Relaxed point defects in CuCd2InS4 (I-42m)

Each is one defect in a periodic cell, named by the atoms that it adds and removes. Nearby atoms may have rearranged, and its site needn't be the most stable one. Unless it was free, the lattice is the bulk crystal's, which may come from another functional.

One S vacancy (Cd12Cu6In6S23, charge +2), relaxed in r2SCAN:
47
Lattice="2.8398 -8.5195 -5.758 2.8398 8.5195 -5.758 8.5195 -2.8398 5.758" pbc="T T T"
Cd 5.733 -2.892 -8.694
S 4.141 -1.531 -7.234
S 7.185 -4.207 -7.125
S 9.808 -1.493 -7.085
S 4.197 4.12 -7.081
In 5.685 -5.668 -5.8
Cu 8.488 -2.894 -5.788
Cu 2.873 -2.796 -5.769
In 5.247 -0.439 -5.4
S 7.241 -7.068 -4.451
S 9.871 -4.166 -4.467
S 4.306 -4.081 -4.452
S 12.824 -1.488 -4.486
S 4.174 7.157 -4.503
S 7.191 -1.525 -4.448
S 9.874 1.446 -4.403
S 4.139 1.489 -4.439
S 7.128 4.184 -4.412
Cd 6.02 -8.814 -3.257
Cd 2.554 -5.318 -3.27
Cd 8.613 -5.64 -2.854
Cd 11.301 -2.769 -2.923
Cd 8.484 0.007 -2.853
Cd 5.696 2.775 -2.867
Cd 11.348 2.842 -2.851
Cd 5.755 -2.844 -2.755
Cd 2.775 0.026 -2.796
Cd 8.53 5.645 -2.843
S 10.046 -7.016 -1.297
S 7.1 -4.344 -1.285
S 9.986 -1.35 -1.326
S 4.345 -1.324 -1.311
S 7.014 1.319 -1.3
S 1.306 1.381 -1.289
S 10.012 4.316 -1.307
In 8.491 -8.503 -0.078
In 2.852 -2.868 -0.068
Cu 5.685 -0.016 0.04
Cu 11.311 -0.023 -0.02
In 8.513 2.823 0.001
In 8.549 -2.821 0.064
Cu 6.042 -5.32 0.414
S 10.016 1.332 1.307
S 10.042 -4.342 1.364
S 7.013 -1.361 1.369
Cd 8.518 0.019 2.867
Cu 8.495 -2.838 5.736

One S vacancy (Cd12Cu6In6S23, charge -2), relaxed in r2SCAN:
47
Lattice="2.8398 -8.5195 -5.758 2.8398 8.5195 -5.758 8.5195 -2.8398 5.758" pbc="T T T"
Cd 5.624 -2.776 -8.615
Cd 8.031 0.463 -8.588
Cd 6.094 2.391 -8.64
S 9.655 -1.313 -7.229
S 4.364 3.976 -7.201
S 7.153 -4.179 -7.1
S 4.247 -1.413 -7.034
In 6.107 0.35 -5.875
Cu 2.881 -2.775 -5.784
Cu 8.533 -2.798 -5.82
In 11.295 -0.03 -5.838
Cu 2.911 2.841 -5.779
In 5.626 5.606 -5.785
In 5.674 -5.654 -5.732
S 4.122 -4.194 -4.46
S 9.878 -4.17 -4.484
S 12.772 -1.494 -4.499
S 4.177 7.13 -4.479
S 7.15 -7.197 -4.444
S 7.191 -1.628 -4.372
S 9.852 1.43 -4.388
S 4.119 1.464 -4.398
S 7.129 4.165 -4.377
Cd 8.524 -5.695 -2.95
Cd 5.623 -2.876 -2.914
Cd 11.403 -2.881 -2.862
Cd 8.457 -0.113 -2.869
Cd 2.839 -0.003 -2.856
Cd 5.58 2.764 -2.867
Cd 11.434 2.703 -2.832
Cd 8.403 5.76 -2.836
S 9.992 4.307 -1.41
S 9.999 -7.01 -1.339
S 7.049 -4.346 -1.326
S 4.314 -1.4 -1.302
S 10.021 -1.37 -1.297
S 7.021 1.324 -1.322
S 1.33 1.351 -1.303
In 8.538 -2.856 0.032
Cu 5.66 -0.016 0.015
In 8.524 2.832 -0.02
Cu 11.315 5.643 -0.016
Cu 5.982 -5.385 0.344
S 7.022 -1.358 1.349
S 10.033 1.347 1.29
S 10.002 -4.377 1.358
Cd 8.546 0.018 2.881

One S vacancy (Cd12Cu6In6S23, charge +1, atomic moments summing to 0.6 μB), relaxed in r2SCAN:
47
Lattice="2.8398 -8.5195 -5.758 2.8398 8.5195 -5.758 8.5195 -2.8398 5.758" pbc="T T T"
Cd 5.637 -2.867 -8.616
S 7.174 -4.202 -7.097
S 4.159 -1.518 -7.079
S 9.813 -1.5 -7.066
S 4.188 4.125 -7.058
In 5.786 0.112 -5.979
In 5.676 -5.688 -5.794
Cu 8.472 -2.867 -5.735
Cu 2.85 -2.842 -5.734
S 7.15 -1.469 -4.493
S 12.81 -1.534 -4.47
S 4.2 1.461 -4.489
S 4.142 7.125 -4.468
S 7.186 -7.118 -4.409
S 4.243 -4.174 -4.418
S 9.858 -4.19 -4.45
S 9.864 1.455 -4.397
S 7.133 4.18 -4.395
Cd 5.861 -8.752 -3.12
Cd 2.618 -5.497 -3.116
Cd 11.331 -2.875 -2.857
Cd 5.704 -2.761 -2.875
Cd 8.459 -0.05 -2.875
Cd 2.873 0.001 -2.902
Cd 5.629 2.766 -2.882
Cd 8.564 -5.651 -2.846
Cd 11.351 2.834 -2.842
Cd 8.523 5.656 -2.841
S 10.033 -7.028 -1.304
S 7.048 -4.29 -1.331
S 9.997 -1.352 -1.327
S 4.338 -1.329 -1.293
S 1.355 1.323 -1.327
S 7.004 1.321 -1.316
S 9.996 4.305 -1.304
In 8.496 -8.51 -0.042
In 2.853 -2.862 -0.039
In 8.541 -2.823 0.041
Cu 5.681 0.005 0.049
Cu 11.325 -0.043 0.029
In 8.492 2.805 0.004
Cu 6.044 -5.314 0.385
S 10.001 1.33 1.321
S 10.007 -4.352 1.358
S 7.013 -1.362 1.365
Cd 8.529 -0.013 2.886
Cu 8.51 -2.852 5.727

One S vacancy (Cd12Cu6In6S23, charge -1, atomic moments summing to 0.6 μB), relaxed in r2SCAN:
47
Lattice="2.8398 -8.5195 -5.758 2.8398 8.5195 -5.758 8.5195 -2.8398 5.758" pbc="T T T"
Cd 5.644 -2.832 -8.649
Cd 8.049 0.382 -8.48
Cd 6.036 2.416 -8.53
S 9.694 -1.317 -7.179
S 4.366 4.03 -7.173
S 7.158 -4.202 -7.103
S 4.176 -1.514 -7.074
In 5.912 0.175 -6.048
Cu 8.512 -2.791 -5.819
In 11.322 -0.017 -5.789
Cu 2.916 2.839 -5.795
In 5.659 5.655 -5.774
In 5.679 -5.683 -5.743
Cu 2.861 -2.856 -5.734
S 9.842 -4.182 -4.485
S 7.15 -1.512 -4.463
S 12.811 -1.499 -4.455
S 4.215 1.447 -4.493
S 7.087 -7.222 -4.376
S 4.141 -4.258 -4.4
S 9.857 1.464 -4.383
S 7.156 4.186 -4.389
S 4.182 7.155 -4.447
Cd 8.52 -5.715 -2.933
Cd 11.361 -2.887 -2.886
Cd 5.636 -2.821 -2.949
Cd 8.444 -0.072 -2.869
Cd 2.882 0.014 -2.906
Cd 5.62 2.771 -2.892
Cd 11.439 2.744 -2.828
Cd 8.426 5.763 -2.823
S 7.067 -4.289 -1.367
S 9.99 4.31 -1.387
S 10.003 -7.028 -1.328
S 4.33 -1.366 -1.315
S 10.02 -1.354 -1.326
S 1.35 1.327 -1.327
S 6.999 1.329 -1.305
In 8.545 -2.829 0.03
Cu 5.632 0.003 0.045
In 8.516 2.832 -0.015
Cu 11.325 5.646 -0.013
Cu 6.059 -5.308 0.349
S 10.012 -4.356 1.35
S 10.028 1.324 1.276
S 7.018 -1.349 1.35
Cd 8.545 0.005 2.882

One Cd vacancy (Cd11Cu6In6S24, charge -2), relaxed in r2SCAN:
47
Lattice="2.8398 -8.5195 -5.758 2.8398 8.5195 -5.758 8.5195 -2.8398 5.758" pbc="T T T"
Cd 5.69 -2.797 -8.631
Cd 8.442 0.095 -8.585
S 7.075 1.599 -7.16
S 7.169 -4.194 -7.081
S 4.183 -1.476 -7.067
S 9.862 -1.46 -7.096
S 4.289 4.073 -7.14
Cu 8.512 -2.816 -5.755
In 5.751 0.063 -5.829
Cu 8.487 2.772 -5.808
Cu 2.896 2.877 -5.784
In 5.616 5.606 -5.805
In 5.6 -5.617 -5.703
Cu 2.871 -2.881 -5.72
Cu 14.148 -2.802 -5.729
In 11.422 -0.062 -5.695
S 7.148 -7.157 -4.446
S 4.063 -4.293 -4.374
S 9.885 -4.165 -4.419
S 7.141 -1.496 -4.41
S 12.965 -1.389 -4.371
S 4.197 1.469 -4.424
S 9.885 1.489 -4.44
S 7.186 4.185 -4.433
S 4.205 7.183 -4.445
Cd 5.571 -2.927 -2.956
Cd 8.501 -5.676 -2.887
Cd 11.476 -2.754 -2.937
Cd 2.854 -0.024 -2.877
Cd 8.542 -0.014 -2.895
Cd 5.681 2.84 -2.891
Cd 8.506 5.682 -2.872
Cd 11.443 2.723 -2.822
S 9.99 -7.024 -1.335
S 7.012 -4.321 -1.331
S 4.327 -1.388 -1.321
S 10.028 -1.353 -1.316
S 1.357 1.338 -1.336
S 7.034 1.339 -1.321
S 10.03 4.313 -1.349
In 8.524 -2.851 -0.014
Cu 5.646 -0.008 -0.007
In 8.527 2.855 -0.002
S 9.998 -4.343 1.329
S 7.031 -1.343 1.322
S 10.019 1.356 1.331
Cd 8.522 0.007 2.894

One In vacancy (Cd12Cu6In5S24, charge -3), relaxed in r2SCAN:
47
Lattice="2.8398 -8.5195 -5.758 2.8398 8.5195 -5.758 8.5195 -2.8398 5.758" pbc="T T T"
Cu 5.673 0.004 -11.469
Cd 5.6 -2.756 -8.524
Cd 8.428 0.098 -8.547
Cd 5.791 2.749 -8.533
S 7.196 -4.208 -7.096
S 9.859 -1.507 -7.099
S 4.192 4.188 -7.08
S 4.222 -1.456 -6.99
S 7.135 1.438 -6.975
In 5.675 -5.653 -5.763
Cu 8.497 2.805 -5.813
Cu 8.47 -2.813 -5.71
In 11.326 -0.029 -5.738
Cu 2.875 2.822 -5.688
S 7.107 -1.453 -4.54
S 4.233 1.439 -4.542
S 7.165 -7.188 -4.445
S 4.149 -4.208 -4.43
S 9.874 -4.175 -4.432
S 12.831 -1.48 -4.394
S 9.87 1.495 -4.413
S 7.184 4.192 -4.422
S 4.205 7.154 -4.407
Cd 5.761 -2.779 -2.996
Cd 8.431 -0.125 -2.987
Cd 2.943 0.092 -2.974
Cd 5.57 2.753 -2.986
Cd 8.502 -5.665 -2.889
Cd 11.436 -2.929 -2.77
S 7.047 1.363 -1.372
S 9.976 -7.054 -1.324
S 7.028 -4.308 -1.316
S 4.331 -1.369 -1.35
S 10.021 -1.298 -1.342
S 1.354 1.322 -1.319
S 10.011 4.332 -1.312
Cu 11.37 -5.653 -0.068
Cu 5.69 0.005 -0.05
In 2.848 -2.843 0.001
In 8.57 -2.825 -0.038
In 8.496 2.826 0.011
S 10.007 -4.329 1.337
S 7.049 -1.34 1.316
S 10.021 1.373 1.332
Cd 8.534 -5.691 2.883
Cd 5.679 -2.832 2.872
Cd 8.549 0.011 2.889

One In vacancy (Cd12Cu6In5S24, charge -2, atomic moments summing to 0.8 μB), relaxed in r2SCAN:
47
Lattice="2.8398 -8.5195 -5.758 2.8398 8.5195 -5.758 8.5195 -2.8398 5.758" pbc="T T T"
Cu 5.678 0.008 -11.468
Cd 5.61 -2.738 -8.538
Cd 8.432 0.097 -8.548
Cd 5.791 2.741 -8.539
S 7.187 -4.199 -7.103
S 9.873 -1.508 -7.103
S 4.2 4.188 -7.087
S 4.219 -1.461 -6.987
S 7.132 1.434 -6.966
In 5.675 -5.66 -5.758
Cu 8.487 -2.826 -5.72
In 11.339 -0.027 -5.734
Cu 2.863 2.823 -5.696
S 7.136 -1.493 -4.524
S 4.197 1.48 -4.502
S 7.164 -7.19 -4.446
S 4.147 -4.208 -4.434
S 9.876 -4.174 -4.429
S 12.835 -1.485 -4.392
S 9.872 1.493 -4.417
S 7.191 4.192 -4.429
S 4.209 7.16 -4.408
Cd 5.732 -2.79 -2.983
Cd 8.437 -0.103 -2.983
Cd 2.917 0.073 -2.955
Cd 5.606 2.774 -2.97
Cd 8.49 -5.672 -2.89
Cd 11.367 2.831 -2.873
Cd 11.441 -2.921 -2.773
S 4.328 -1.365 -1.355
S 7.041 1.355 -1.369
S 9.979 -7.048 -1.332
S 7.021 -4.307 -1.322
S 10.01 -1.306 -1.344
S 1.352 1.326 -1.317
S 10.018 4.337 -1.309
Cu 5.66 -5.718 -0.068
Cu 11.366 -5.655 -0.072
Cu 5.68 0.002 -0.051
In 2.849 -2.839 0.002
In 8.556 -2.829 -0.027
In 8.5 2.829 -0.008
S 10.005 -4.334 1.333
S 7.046 -1.334 1.311
S 10.028 1.37 1.331
Cd 5.692 -2.835 2.865
Cd 8.545 0.003 2.889

One interstitial S atom (Cd12Cu6In6S25, charge -2), loosely relaxed in r2SCAN:
49
Lattice="2.8398 -8.5195 -5.758 2.8398 8.5195 -5.758 8.5195 -2.8398 5.758" pbc="T T T"
Cd 5.658 2.734 -8.678
Cd 5.859 -2.617 -8.451
S 4.187 4.182 -7.189
S 7.092 -4.278 -7.134
S 9.787 -1.485 -7.059
S 7.25 1.544 -7.093
S 4.344 -1.34 -6.807
Cu 8.318 -2.797 -5.852
In 5.59 -5.703 -5.757
In 5.671 5.626 -5.795
In 11.319 -0.03 -5.72
In 5.815 0.122 -5.611
S 9.609 -4.307 -4.825
S 12.868 -1.574 -4.512
S 4.198 1.571 -4.469
S 7.135 4.133 -4.451
S 4.244 7.185 -4.473
S 7.168 -7.102 -4.436
S 4.14 -4.182 -4.417
S 7.2 -1.496 -4.374
S 9.831 1.512 -4.438
S 12.115 -5.924 -3.486
Cd 11.503 -3.418 -3.301
Cd 5.74 -8.485 -2.913
Cd 8.585 -5.53 -2.874
Cd 5.686 -2.868 -2.865
Cd 2.82 0.073 -2.949
Cd 5.676 2.8 -2.865
Cd 8.685 -0.116 -2.841
Cd 8.416 5.518 -2.729
S 10.294 -1.764 -1.877
S 6.918 1.134 -1.457
S 4.251 -1.36 -1.38
S 1.284 1.336 -1.353
S 7.144 -4.153 -1.262
S 9.945 4.121 -1.275
S 9.927 -7 -1.221
Cu 11.498 -0.334 -0.477
Cu 5.77 -5.567 -0.064
Cu 11.33 5.573 -0.09
Cu 11.339 -5.579 0.034
In 8.627 -2.376 0.01
Cu 5.589 -0.083 0.028
In 8.474 2.447 -0.009
S 9.548 -0.007 0.567
S 9.946 -4.185 1.268
S 6.725 -1.429 1.497
Cd 8.531 -5.613 2.779
Cd 8.428 0.063 2.859

One interstitial S atom (Cd12Cu6In6S25, charge -1, atomic moments summing to 0.8 μB), loosely relaxed in r2SCAN:
49
Lattice="2.8398 -8.5195 -5.758 2.8398 8.5195 -5.758 8.5195 -2.8398 5.758" pbc="T T T"
Cd 5.683 2.747 -8.706
Cd 5.853 -2.703 -8.502
S 4.211 4.189 -7.206
S 7.144 -4.265 -7.107
S 9.796 -1.492 -7.073
S 7.252 1.549 -7.108
S 4.306 -1.406 -6.874
In 5.608 -5.687 -5.76
Cu 8.365 -2.798 -5.812
In 5.679 5.641 -5.796
In 11.294 -0.05 -5.696
In 5.802 0.097 -5.693
S 9.665 -4.236 -4.7
S 12.851 -1.585 -4.479
S 4.218 1.528 -4.48
S 7.149 4.151 -4.46
S 4.223 7.171 -4.473
S 7.16 -7.091 -4.419
S 4.148 -4.17 -4.436
S 7.163 -1.491 -4.4
S 9.817 1.514 -4.434
S 12.096 -6.111 -3.508
Cd 11.534 -3.4 -3.197
Cd 5.726 -8.499 -2.919
Cd 5.674 -2.866 -2.862
Cd 8.6 -0.071 -2.869
Cd 2.829 0.055 -2.935
Cd 5.677 2.815 -2.899
Cd 8.558 -5.566 -2.84
Cd 8.432 5.554 -2.764
S 10.217 -1.697 -1.821
S 4.27 -1.345 -1.364
S 6.912 1.192 -1.426
S 7.131 -4.153 -1.265
S 1.304 1.331 -1.342
S 9.962 4.164 -1.293
S 9.896 -7.036 -1.206
Cu 11.534 -0.358 -0.495
Cu 5.767 -5.572 -0.068
Cu 11.326 5.597 -0.068
Cu 11.302 -5.62 0.02
In 8.601 -2.433 0.031
Cu 5.574 -0.038 0.033
In 8.461 2.557 -0.048
S 9.642 0.056 0.525
S 9.957 -4.194 1.271
S 6.772 -1.383 1.462
Cd 8.525 -5.623 2.773
Cd 8.411 0.003 2.905

One interstitial Cu atom (Cd12Cu7In6S24, charge +1), relaxed in r2SCAN:
49
Lattice="2.8398 -8.5195 -5.758 2.8398 8.5195 -5.758 8.5195 -2.8398 5.758" pbc="T T T"
Cd 5.72 -2.811 -8.587
S 7.193 -4.206 -7.083
S 4.153 -1.506 -7.078
S 9.853 -1.471 -7.086
S 7.156 1.479 -7.095
S 4.177 4.175 -7.057
Cu 8.484 -2.804 -5.78
In 5.642 0.016 -5.782
Cu 8.491 2.805 -5.771
Cu 2.852 -8.486 -5.731
In 5.713 -5.696 -5.742
Cu 2.864 -2.883 -5.736
S 7.121 -1.487 -4.457
S 7.209 -7.205 -4.446
S 4.217 -4.212 -4.425
S 9.814 -4.118 -4.416
S 12.853 -1.463 -4.429
S 4.149 1.5 -4.447
S 9.88 1.518 -4.441
S 7.191 4.192 -4.446
S 4.176 7.164 -4.434
Cd 8.512 -0.004 -2.997
Cd 5.672 -8.51 -2.901
Cd 2.84 -5.659 -2.867
Cd 8.517 -5.7 -2.9
Cd 11.408 -2.852 -2.915
Cd 5.67 -2.835 -2.875
Cd 2.865 -0.002 -2.859
Cd 11.365 2.819 -2.85
Cd 5.644 2.866 -2.948
Cd 8.473 5.685 -2.862
S 6.99 -4.388 -1.351
S 10.004 -7.005 -1.311
S 9.954 -1.393 -1.325
S 4.363 -1.34 -1.304
S 1.38 1.337 -1.305
S 7.091 1.405 -1.335
S 10.053 4.404 -1.346
In 8.514 -8.511 -0.005
In 8.532 -3.03 -0.001
In 2.842 -2.833 -0.006
Cu 5.745 0 -0.011
Cu 8.54 -0.006 -0.015
Cu 11.303 0 -0.01
In 8.513 3.024 -0.005
S 7.11 -1.387 1.313
S 9.951 1.412 1.319
S 10.063 -4.388 1.369
Cd 8.535 0.005 2.987

One interstitial Cd atom (Cd13Cu6In6S24, charge +2), relaxed in r2SCAN:
49
Lattice="2.8398 -8.5195 -5.758 2.8398 8.5195 -5.758 8.5195 -2.8398 5.758" pbc="T T T"
Cd 5.812 -2.726 -8.495
S 7.216 -4.215 -7.057
S 4.148 -1.504 -7.064
S 9.826 -1.448 -7.065
S 7.151 1.482 -7.095
S 4.173 4.169 -7.049
Cu 8.478 -2.789 -5.766
In 5.635 0.031 -5.792
Cu 8.486 2.799 -5.784
Cu 2.878 -8.476 -5.733
In 5.729 -5.703 -5.722
Cu 2.873 -2.89 -5.732
S 7.082 -1.502 -4.472
S 12.886 -1.441 -4.453
S 4.107 1.477 -4.462
S 9.893 1.542 -4.455
S 7.188 4.194 -4.473
S 7.229 -7.217 -4.443
S 4.218 -4.222 -4.437
S 9.793 -4.086 -4.395
S 4.187 7.176 -4.437
Cd 8.503 -0.006 -3.112
Cd 11.505 -2.899 -2.984
Cd 5.548 2.94 -3.047
Cd 5.673 -8.49 -2.903
Cd 8.524 -5.712 -2.907
Cd 2.847 -5.648 -2.863
Cd 5.656 -2.856 -2.882
Cd 2.877 -0.03 -2.854
Cd 11.361 2.805 -2.83
Cd 8.372 5.627 -2.795
S 6.974 -4.418 -1.375
S 9.968 -1.487 -1.396
S 7.048 1.5 -1.407
S 10.077 4.439 -1.357
S 9.996 -6.987 -1.298
S 4.376 -1.357 -1.309
S 1.423 1.317 -1.293
In 8.516 -8.509 -0.004
In 8.538 -3.162 0.002
In 2.836 -2.823 -0.014
Cu 5.726 -0.024 -0.009
Cd 8.518 0.016 -0.004
Cu 11.309 -0.01 -0.022
In 8.504 3.144 -0.012
S 10.084 -4.429 1.395
S 7.089 -1.5 1.389
S 9.977 1.519 1.389
Cd 8.549 0.001 3.099

One interstitial In atom (Cd12Cu6In7S24, charge +3), loosely relaxed in r2SCAN:
49
Lattice="2.8398 -8.5195 -5.758 2.8398 8.5195 -5.758 8.5195 -2.8398 5.758" pbc="T T T"
Cd 5.847 -2.719 -8.453
S 7.243 -4.241 -7.053
S 4.134 -1.514 -7.07
S 9.82 -1.427 -7.073
S 7.149 1.484 -7.097
S 4.176 4.164 -7.041
Cu 8.482 -2.776 -5.783
In 5.626 0.035 -5.814
Cu 8.485 2.795 -5.791
Cu 2.866 -8.473 -5.718
In 5.741 -5.712 -5.708
Cu 2.878 -2.898 -5.728
S 7.049 -1.523 -4.499
S 12.884 -1.422 -4.452
S 4.098 1.465 -4.464
S 9.904 1.566 -4.46
S 7.204 4.197 -4.478
S 7.237 -7.234 -4.441
S 4.223 -4.23 -4.446
S 9.779 -4.046 -4.374
S 4.164 7.159 -4.437
Cd 8.505 -0.024 -3.223
Cd 5.532 2.956 -3.09
Cd 11.541 -2.897 -2.993
Cd 5.653 -8.487 -2.918
Cd 8.515 -5.715 -2.923
Cd 2.855 -5.641 -2.861
Cd 5.64 -2.861 -2.884
Cd 2.886 -0.033 -2.841
Cd 11.366 2.799 -2.813
Cd 8.34 5.637 -2.791
S 6.96 -4.43 -1.39
S 9.896 -1.466 -1.373
S 7.12 1.475 -1.38
S 10.081 4.473 -1.381
S 9.978 -6.961 -1.289
S 4.381 -1.363 -1.303
S 1.44 1.294 -1.267
In 8.512 -8.5 -0.007
In 8.542 -3.257 0.009
In 2.835 -2.821 -0.01
Cu 5.729 -0.037 -0.003
In 8.521 0.014 -0.001
Cu 11.314 -0.015 -0.022
In 8.495 3.239 -0.017
S 10.107 -4.449 1.416
S 7.168 -1.479 1.374
S 9.902 1.505 1.363
Cd 8.557 0.005 3.211

One interstitial In atom (Cd12Cu6In7S24, charge +1), relaxed in r2SCAN:
49
Lattice="2.8398 -8.5195 -5.758 2.8398 8.5195 -5.758 8.5195 -2.8398 5.758" pbc="T T T"
Cd 5.833 -2.817 -8.688
S 7.137 -4.198 -7.082
S 9.782 -1.543 -7.132
S 7.232 1.547 -7.109
S 4.21 4.175 -7.14
S 4.369 -1.358 -6.964
In 5.637 -5.703 -5.804
Cu 8.409 -2.807 -5.79
Cu 2.926 2.8 -5.82
In 11.175 -0.15 -5.642
In 5.837 0.147 -5.628
S 7.13 -7.197 -4.493
S 4.177 -4.205 -4.476
S 9.774 -4.089 -4.511
S 4.21 7.188 -4.506
S 7.214 -1.473 -4.368
S 12.861 -1.539 -4.442
S 4.203 1.542 -4.403
S 9.792 1.472 -4.382
S 7.159 4.189 -4.445
Cd 5.659 -8.515 -2.905
Cd 2.852 -5.697 -2.915
Cd 8.34 -5.701 -2.907
Cd 5.655 -2.849 -2.927
Cd 2.854 -0.021 -2.934
Cd 5.689 2.881 -2.864
Cd 8.493 5.681 -2.901
In 11.352 -5.705 -2.78
Cd 11.387 -2.726 -2.835
Cd 8.507 0.002 -2.778
S 4.327 -1.36 -1.372
S 1.34 1.289 -1.354
S 10.019 4.335 -1.383
S 6.984 -4.326 -1.33
S 10.012 -1.363 -1.286
S 6.975 1.353 -1.302
S 9.815 -7.215 -1.241
In 8.516 2.858 -0.106
Cu 5.689 -5.665 0.022
Cu 11.337 -5.705 -0.035
In 2.854 -2.857 -0.049
In 8.5 -2.871 -0.02
Cu 5.632 -0.025 -0.034
Cu 11.333 5.648 -0.046
S 10.106 1.262 1.211
S 10.002 -4.346 1.29
S 6.981 -1.373 1.266
Cd 8.527 -5.707 2.836
Cd 8.502 -0.171 2.832

One interstitial In atom (Cd12Cu6In7S24, charge +2, atomic moments summing to 0.7 μB), relaxed in r2SCAN:
49
Lattice="2.8398 -8.5195 -5.758 2.8398 8.5195 -5.758 8.5195 -2.8398 5.758" pbc="T T T"
Cd 5.845 -2.706 -8.478
S 4.16 -1.511 -7.053
S 7.148 1.486 -7.094
S 7.222 -4.213 -7.044
S 9.812 -1.447 -7.048
S 4.163 4.177 -7.049
Cu 8.474 -2.787 -5.75
In 5.627 0.04 -5.789
Cu 8.48 2.802 -5.783
Cu 2.884 -8.473 -5.747
In 5.74 -5.705 -5.722
Cu 2.881 -2.902 -5.731
S 7.07 -1.498 -4.467
S 12.9 -1.442 -4.465
S 4.074 1.486 -4.489
S 9.893 1.549 -4.46
S 7.163 4.194 -4.487
S 7.247 -7.22 -4.445
S 4.223 -4.232 -4.432
S 9.8 -4.091 -4.395
S 4.201 7.2 -4.438
Cd 8.501 -0.001 -3.126
Cd 5.505 2.951 -3.074
Cd 11.54 -2.92 -2.996
Cd 5.687 -8.478 -2.9
Cd 8.533 -5.711 -2.907
Cd 2.838 -5.647 -2.858
Cd 5.657 -2.863 -2.879
Cd 2.891 -0.029 -2.862
Cd 11.351 2.813 -2.83
Cd 8.333 5.6 -2.775
S 7.009 1.538 -1.464
S 6.977 -4.425 -1.374
S 9.986 -1.526 -1.433
S 9.996 -6.989 -1.295
S 4.385 -1.35 -1.314
S 1.441 1.315 -1.299
S 10.069 4.432 -1.347
In 8.517 -8.513 -0.002
In 8.548 -3.184 0.004
In 2.832 -2.808 -0.02
Cu 5.753 -0.026 -0.011
In 8.51 0.014 -0.006
Cu 11.27 0.014 -0.027
In 8.497 3.133 -0.012
S 10.093 -4.44 1.4
S 7.073 -1.548 1.429
S 10.004 1.557 1.445
Cd 8.555 -0.002 3.114

S in place of one Cu atom (Cd12Cu5In6S25, charge +1), loosely relaxed in r2SCAN:
48
Lattice="2.8398 -8.5195 -5.758 2.8398 8.5195 -5.758 8.5195 -2.8398 5.758" pbc="T T T"
Cd 5.613 -2.894 -8.662
S 7.218 -4.148 -7.133
S 4.18 -1.484 -7.13
S 9.892 -1.508 -7.117
S 7.15 1.469 -7.104
S 4.135 4.148 -7.078
Cu 2.849 -2.792 -5.77
Cu 8.542 -2.812 -5.792
In 5.653 -0.006 -5.771
Cu 8.506 2.798 -5.791
In 5.725 5.532 -5.812
In 5.824 -5.52 -5.642
S 3.344 -7.963 -5.353
S 9.862 -4.196 -4.49
S 7.163 -1.502 -4.476
S 9.813 1.479 -4.455
S 7.205 -7.156 -4.414
S 4.198 -4.114 -4.427
S 12.748 -1.256 -4.383
S 4.121 1.447 -4.422
S 7.165 4.077 -4.447
S 4.381 7 -4.345
Cd 5.731 -8.49 -2.854
Cd 8.552 -5.631 -2.88
Cd 11.331 -2.879 -2.931
Cd 5.713 -2.792 -2.859
Cd 2.852 -0.156 -2.941
Cd 8.498 -0.034 -2.901
Cd 5.653 2.769 -2.887
Cd 11.283 2.795 -2.868
Cd 8.486 5.56 -2.877
Cd 2.905 -5.58 -2.831
S 10.006 -1.381 -1.357
S 10.039 -6.997 -1.331
S 7.005 -4.351 -1.336
S 4.301 -1.369 -1.294
S 6.97 1.256 -1.342
S 1.437 1.484 -1.262
S 9.925 4.22 -1.347
In 8.425 -8.425 -0.116
In 8.467 2.762 -0.06
In 8.505 -2.856 -0.024
Cu 11.316 -0.052 -0.006
Cu 5.65 -0.038 0.026
S 9.947 -4.388 1.317
S 6.962 -1.429 1.318
S 9.967 1.283 1.321
Cd 8.359 0.017 2.787

S in place of one Cd atom (Cd11Cu6In6S25, charge +2), loosely relaxed in r2SCAN:
48
Lattice="2.8398 -8.5195 -5.758 2.8398 8.5195 -5.758 8.5195 -2.8398 5.758" pbc="T T T"
Cd 5.708 -2.857 -8.666
S 5.719 2.845 -8.081
S 4.181 -1.482 -7.16
S 7.181 -4.174 -7.104
S 9.804 -1.43 -7.122
S 4.366 3.985 -6.956
S 7.033 1.657 -6.939
In 5.632 -5.625 -5.785
Cu 8.529 -2.838 -5.814
Cu 2.836 2.761 -5.751
In 5.553 -0.099 -5.651
S 7.135 -7.123 -4.465
S 9.865 -4.174 -4.488
S 4.15 -4.107 -4.542
S 7.189 -1.503 -4.46
S 12.841 -1.538 -4.548
S 9.853 1.446 -4.455
S 4.182 7.175 -4.472
S 4.16 1.462 -4.365
S 7.227 4.189 -4.328
Cd 5.668 -8.467 -2.955
Cd 11.362 -2.793 -2.963
Cd 8.513 -5.647 -2.926
Cd 5.657 -2.9 -2.936
Cd 8.503 -0.025 -2.865
Cd 2.796 -0.046 -2.835
Cd 5.678 2.814 -2.842
S 10.005 -7.01 -1.4
S 1.34 1.365 -1.36
S 7.015 -4.336 -1.34
S 4.365 -1.366 -1.344
S 10.014 -1.378 -1.34
S 7.023 1.316 -1.313
S 10.081 4.265 -1.338
Cu 11.372 -5.674 -0.108
In 8.557 -8.521 -0.044
Cu 5.695 -5.644 0.047
In 8.498 -2.843 0.002
Cu 5.64 0.009 -0.003
In 8.514 2.821 -0.009
In 2.989 -2.785 0.115
S 10.026 -4.353 1.3
S 7.009 -1.335 1.315
S 10.06 1.344 1.275
Cd 8.515 -5.706 2.783
Cd 8.54 0.01 2.83
Cd 5.735 -2.79 2.952
Cu 8.492 -2.814 5.705
